Relaxed structures: Pnma PbBr2(100) on Fm-3m SrSe(100)

2 cells of PbBr2(100) on 5 of SrSe(100), with [001] along [01-3]; the film is strained by +4.4% and +3.2% in the plane and −4.0% along its normal. The learned potential PET-MAD placed the film on the substrate, for up to three pairs of terminations. DFT then relaxed up to 6 Å on each side of the interface, with the rest of the substrate held and the rest of the film rigid, and the same atoms of each slab alone.

The interface (40 Br, 20 Pb, 30 Se and 30 Sr atoms), relaxed in r2SCAN+rVV10:
120
Lattice="4.4203 8.8405 0 -8.8405 4.4203 0 0 0 50.4" pbc="T T F"
Se 0.001 0.004 6.551
Sr -2.209 2.214 6.633
Se -4.42 4.425 6.551
Se 0.001 4.425 6.551
Sr -6.629 6.634 6.633
Sr -2.209 6.634 6.633
Sr 2.212 6.634 6.633
Se -4.42 8.845 6.551
Se 0.001 8.845 6.551
Sr -2.209 11.054 6.633
Se -2.21 2.214 9.696
Sr -8.835 4.425 9.67
Sr -4.415 4.425 9.67
Sr 0.005 4.425 9.67
Se -6.63 6.634 9.696
Se -2.21 6.634 9.696
Se 2.211 6.634 9.696
Sr -4.415 8.845 9.67
Sr 0.005 8.845 9.67
Se -2.21 11.054 9.696
Se 0 0 12.806
Sr -2.21 2.21 12.806
Se -4.42 4.42 12.806
Se 0 4.42 12.806
Sr -6.63 6.63 12.806
Sr -2.21 6.63 12.806
Sr 2.21 6.63 12.806
Se -4.42 8.841 12.806
Se 0 8.841 12.806
Sr -2.21 11.051 12.806
Sr 0 0 15.932
Se -2.21 2.21 15.932
Sr -4.42 4.42 15.932
Sr 0 4.42 15.932
Se -6.63 6.63 15.932
Se -2.21 6.63 15.932
Se 2.21 6.63 15.932
Sr -4.42 8.841 15.932
Sr 0 8.841 15.932
Se -2.21 11.051 15.932
Sr -2.215 2.203 19.049
Se -0.019 4.401 19.035
Sr -6.627 6.632 19.023
Se 4.417 8.837 19.045
Se -4.398 8.86 19.014
Se -4.418 4.384 19.07
Sr -2.204 6.626 19.054
Sr 2.2 6.631 19.065
Se -0.002 8.869 19.11
Sr -2.208 11.05 19.054
Se -6.654 6.651 22.044
Sr -8.832 4.433 22.136
Sr 0.063 4.46 22.135
Se -2.194 6.593 22.118
Sr -4.476 8.785 22.081
Sr -4.446 4.542 22.186
Se 2.252 6.637 22.156
Sr -0.022 8.707 22.276
Se -2.259 2.189 22.401
Se -2.21 11.047 22.402
Br -3.956 8.494 25.03
Br -8.428 4.904 25.074
Pb -2.173 2.046 25.247
Br -4.356 4.324 25.223
Br -0.113 4.325 25.216
Pb -2.404 11.187 25.301
Br -0.14 8.943 25.423
Pb -1.979 6.255 26.6
Pb -6.231 8.776 26.963
Br -5.02 11.293 27.389
Br -2.804 4.115 28.349
Br 0.416 6.092 28.454
Br -7.343 6.388 28.465
Br -3.634 8.012 28.542
Br -1.828 11.61 29.296
Br 2.424 9.575 29.446
Pb -0.398 3.749 30.24
Pb -4.818 5.959 30.24
Pb -0.395 9.277 30.479
Pb -4.816 11.487 30.479
Br -1.871 6.308 31.174
Br -6.291 8.518 31.174
Br -3.712 2.596 32.179
Br -8.132 4.806 32.179
Br 1.467 7.474 32.384
Br -2.953 9.684 32.384
Br -0.363 3.776 33.388
Br -4.784 5.987 33.388
Pb 2.576 9.646 34.081
Pb -1.844 11.856 34.081
Pb -1.833 6.329 34.32
Pb -6.253 8.539 34.32
Br -0.364 9.301 35.024
Br -4.784 11.512 35.024
Br -2.94 4.167 36.023
Br -7.36 6.377 36.023
Br 0.703 5.91 36.225
Br -3.718 8.12 36.225
Br 2.547 9.621 37.226
Br -1.874 11.831 37.226
Pb -0.398 3.749 37.931
Pb -4.818 5.959 37.931
Pb -0.395 9.277 38.17
Pb -4.816 11.487 38.17
Br -1.855 6.341 38.871
Br -6.276 8.551 38.871
Br -3.739 2.581 39.836
Br -8.159 4.792 39.836
Br 1.498 7.523 40.13
Br -2.922 9.733 40.13
Br -0.443 3.636 41.12
Br -4.863 5.846 41.12
Pb -1.762 0.992 41.626
Pb -6.182 3.202 41.626
Pb -1.51 7.089 42.16
Pb -5.93 9.3 42.16
Br -0.214 9.644 42.997
Br -4.634 11.855 42.997
Br 0.676 5.913 43.797
Br -3.744 8.123 43.797

The strained slab of Pnma PbBr2(100) alone (40 Br and 20 Pb atoms), relaxed in r2SCAN+rVV10:
60
Lattice="4.4203 8.8405 0 -8.8405 4.4203 0 0 0 33.6" pbc="T T F"
Br -3.271 2.559 7.273
Br -7.712 4.71 7.253
Br -0.01 4.122 8.079
Br -4.484 6.399 8.076
Pb -0.885 1.28 8.918
Pb -5.346 3.387 8.968
Pb -1.872 6.535 9.399
Pb -6.223 8.761 9.443
Br -0.498 9.289 9.835
Br -4.867 11.485 9.909
Br -2.97 4.225 10.909
Br -7.36 6.435 10.936
Br 0.707 5.943 11.268
Br -3.674 8.141 11.279
Br 2.546 9.664 12.163
Br -1.844 11.871 12.172
Pb -0.389 3.765 12.886
Pb -4.81 5.975 12.886
Pb -0.387 9.293 13.125
Pb -4.807 11.503 13.125
Br -1.862 6.324 13.82
Br -6.282 8.534 13.82
Br -3.703 2.612 14.825
Br -8.123 4.823 14.825
Br 1.476 7.491 15.03
Br -2.944 9.701 15.03
Br -0.355 3.793 16.034
Br -4.775 6.003 16.034
Pb 2.585 9.662 16.727
Pb -1.835 11.872 16.727
Pb -1.824 6.345 16.965
Pb -6.244 8.555 16.965
Br -0.355 9.318 17.67
Br -4.776 11.528 17.67
Br -2.931 4.183 18.669
Br -7.352 6.393 18.669
Br 0.711 5.927 18.871
Br -3.709 8.137 18.871
Br 2.555 9.637 19.871
Br -1.865 11.847 19.871
Pb -0.389 3.765 20.577
Pb -4.81 5.975 20.577
Pb -0.387 9.293 20.816
Pb -4.807 11.503 20.816
Br -1.847 6.357 21.517
Br -6.267 8.567 21.517
Br -3.73 2.598 22.481
Br -8.151 4.808 22.481
Br 1.506 7.54 22.776
Br -2.914 9.75 22.776
Br -0.434 3.652 23.766
Br -4.855 5.862 23.766
Pb -1.753 1.008 24.272
Pb -6.173 3.219 24.272
Pb -1.501 7.106 24.806
Pb -5.921 9.316 24.806
Br -0.205 9.661 25.643
Br -4.625 11.871 25.643
Br 0.685 5.929 26.442
Br -3.736 8.14 26.442

The interface (40 Br, 20 Pb, 30 Se and 30 Sr atoms), relaxed in r2SCAN+rVV10:
120
Lattice="4.4203 8.8405 0 -8.8405 4.4203 0 0 0 53.76" pbc="T T F"
Se 0.001 0.004 6.875
Se -4.42 4.425 6.875
Se 0.001 4.425 6.875
Se -4.42 8.845 6.875
Se 0.001 8.845 6.875
Sr -2.209 2.214 6.956
Sr -6.629 6.634 6.956
Sr -2.209 6.634 6.956
Sr 2.212 6.634 6.956
Sr -2.209 11.054 6.956
Se -2.21 2.214 10.019
Sr -8.835 4.425 9.994
Sr -4.415 4.425 9.994
Sr 0.005 4.425 9.994
Se -6.63 6.634 10.019
Se -2.21 6.634 10.019
Se 2.211 6.634 10.019
Sr -4.415 8.845 9.994
Sr 0.005 8.845 9.994
Se -2.21 11.054 10.019
Se 0 0 13.13
Sr -2.21 2.21 13.13
Se -4.42 4.42 13.13
Se 0 4.42 13.13
Sr -6.63 6.63 13.13
Sr -2.21 6.63 13.13
Sr 2.21 6.63 13.13
Se -4.42 8.841 13.13
Se 0 8.841 13.13
Sr -2.21 11.051 13.13
Sr 0 0 16.255
Se -2.21 2.21 16.255
Sr -4.42 4.42 16.255
Sr 0 4.42 16.255
Se -6.63 6.63 16.255
Se -2.21 6.63 16.255
Se 2.21 6.63 16.255
Sr -4.42 8.841 16.255
Sr 0 8.841 16.255
Se -2.21 11.051 16.255
Se -0.013 0.01 19.355
Sr -2.217 2.193 19.402
Se -4.411 4.407 19.379
Se -0.023 4.391 19.385
Sr -6.632 6.628 19.411
Sr -2.208 6.639 19.4
Sr 2.196 6.625 19.371
Se -4.425 8.834 19.385
Se 0 8.855 19.384
Sr -2.219 11.044 19.391
Sr -4.435 4.441 22.429
Se 2.17 6.603 22.404
Sr -4.418 13.207 22.437
Sr 0.025 4.451 22.462
Se -2.246 6.602 22.502
Sr -0.047 8.794 22.531
Sr -4.432 8.858 22.491
Se -2.2 11.08 22.491
Se -6.638 6.613 22.572
Se -2.187 2.213 22.782
Br -4.792 12.372 25.341
Br -0.297 9.503 25.493
Pb -2.11 1.579 25.847
Pb -6.419 3.703 26.156
Br -3.563 3.658 27.723
Br -7.503 5.805 27.863
Br -2.705 10.717 28.081
Br 1.896 8.588 28.198
Br -1.614 7.345 28.902
Br -6.072 9.508 28.899
Pb 0.075 10.426 29.751
Pb -4.398 12.758 29.798
Pb -0.151 5.137 30.072
Pb -4.612 7.29 30.089
Br -1.452 2.074 30.695
Br -5.844 4.18 30.753
Br 1.079 7.088 31.761
Br -3.341 9.299 31.761
Br -2.582 5.336 31.966
Br -7.002 7.546 31.966
Br 0.008 10.479 32.97
Br -4.413 12.689 32.97
Pb -1.473 7.507 33.663
Pb -5.893 9.717 33.663
Pb -1.462 1.98 33.902
Pb -5.882 4.191 33.902
Br 0.007 4.953 34.606
Br -4.413 7.163 34.606
Br 1.851 8.659 35.605
Br -2.569 10.869 35.605
Br -3.347 3.772 35.807
Br -7.767 5.982 35.807
Br -1.503 7.482 36.807
Br -5.923 9.693 36.807
Pb -0.027 10.451 37.513
Pb -4.447 12.661 37.513
Pb -0.024 4.929 37.752
Pb -4.444 7.139 37.752
Br -1.5 1.96 38.447
Br -5.92 4.17 38.447
Br 1.079 7.088 39.452
Br -3.341 9.299 39.452
Br -2.582 5.336 39.657
Br -7.002 7.546 39.657
Br 0.027 10.446 40.63
Br -4.394 12.656 40.63
Pb 2.478 5.353 41.395
Pb -1.942 7.563 41.395
Pb -1.471 1.809 41.659
Pb -5.891 4.019 41.659
Br -0.064 4.936 42.537
Br -4.485 7.146 42.537
Br 1.839 8.368 43.231
Br -2.582 10.579 43.231
Br -3.465 3.567 43.654
Br -7.886 5.777 43.654
Pb 4.129 8.265 45.238
Pb -0.291 10.475 45.238
Br -1.859 1.202 46.687
Br -6.279 3.413 46.687

The strained slab of Pnma PbBr2(100) alone (40 Br and 20 Pb atoms), relaxed in r2SCAN+rVV10:
60
Lattice="4.4203 8.8405 0 -8.8405 4.4203 0 0 0 35.84" pbc="T T F"
Br -4.072 2.311 7.022
Br -8.491 4.522 7.025
Pb -1.633 2.112 8.414
Pb -6.052 4.322 8.415
Br 1.948 8.826 10
Br -2.473 11.036 10
Br -3.125 3.952 10.399
Br -7.546 6.161 10.397
Br -1.529 7.572 11.167
Br -5.949 9.782 11.167
Pb 0.1 10.525 11.968
Pb -4.321 12.736 11.968
Pb -0.344 5.229 12.246
Pb -4.765 7.439 12.245
Br -1.462 1.937 12.978
Br -5.882 4.147 12.978
Br 1.07 7.076 13.966
Br -3.35 9.286 13.966
Br -2.591 5.323 14.171
Br -7.011 7.533 14.171
Br -0.002 10.466 15.175
Br -4.422 12.676 15.175
Pb -1.482 7.495 15.868
Pb -5.903 9.705 15.868
Pb -1.471 1.968 16.107
Pb -5.891 4.178 16.107
Br -0.003 4.94 16.811
Br -4.423 7.15 16.811
Br 1.842 8.646 17.81
Br -2.579 10.857 17.81
Br -3.356 3.759 18.012
Br -7.777 5.969 18.012
Br -1.512 7.47 19.013
Br -5.932 9.68 19.013
Pb -0.037 10.438 19.718
Pb -4.457 12.649 19.718
Pb -0.034 4.916 19.957
Pb -4.454 7.126 19.957
Br -1.509 1.947 20.653
Br -5.929 4.157 20.653
Br 1.07 7.076 21.657
Br -3.35 9.286 21.657
Br -2.591 5.323 21.863
Br -7.011 7.533 21.863
Br 0.017 10.433 22.835
Br -4.403 12.643 22.835
Pb 2.469 5.34 23.6
Pb -1.951 7.55 23.6
Pb -1.48 1.796 23.865
Pb -5.9 4.006 23.865
Br -0.074 4.923 24.742
Br -4.494 7.133 24.742
Br 1.829 8.355 25.436
Br -2.591 10.566 25.436
Br -3.475 3.554 25.859
Br -7.895 5.764 25.859
Pb 4.12 8.252 27.443
Pb -0.3 10.462 27.443
Br -1.868 1.19 28.892
Br -6.288 3.4 28.892
